Relaxed structures from a DFT study of gaseous Zn(OMe); name: methoxozinc

They can include metastable forms and fragments. An ion may have rearranged or come apart. Learned potentials proposed many of the starting structures.

The neutral form of Zn(OMe) (1 C, 3 H, 1 O and 1 Zn atoms, doublet), relaxed in ωB97X-D3(BJ):
6
pbc="F F F"
Zn 0.473 -2.097 1.008
C -0.079 0.46 -0.195
O -0.331 -0.923 -0.129
H -0.735 0.899 -0.956
H -0.286 0.975 0.754
H 0.958 0.686 -0.482

The cation of Zn(OMe) (1 C, 3 H, 1 O and 1 Zn atoms, charge +1, singlet), relaxed in ωB97X-D3(BJ):
6
pbc="F F F"
Zn 0.535 -2.005 1.042
C -0.079 0.472 -0.196
O -0.295 -0.947 -0.089
H -0.762 0.784 -0.991
H -0.344 0.992 0.726
H 0.945 0.703 -0.494

The anion of Zn(OMe) (1 C, 3 H, 1 O and 1 Zn atoms, charge -1, singlet), relaxed in ωB97X-D3(BJ):
6
pbc="F F F"
Zn 0.774 -2.238 0.713
C -0.147 0.46 -0.147
O -0.529 -0.79 0.293
H -0.579 0.713 -1.138
H -0.471 1.271 0.539
H 0.952 0.584 -0.259
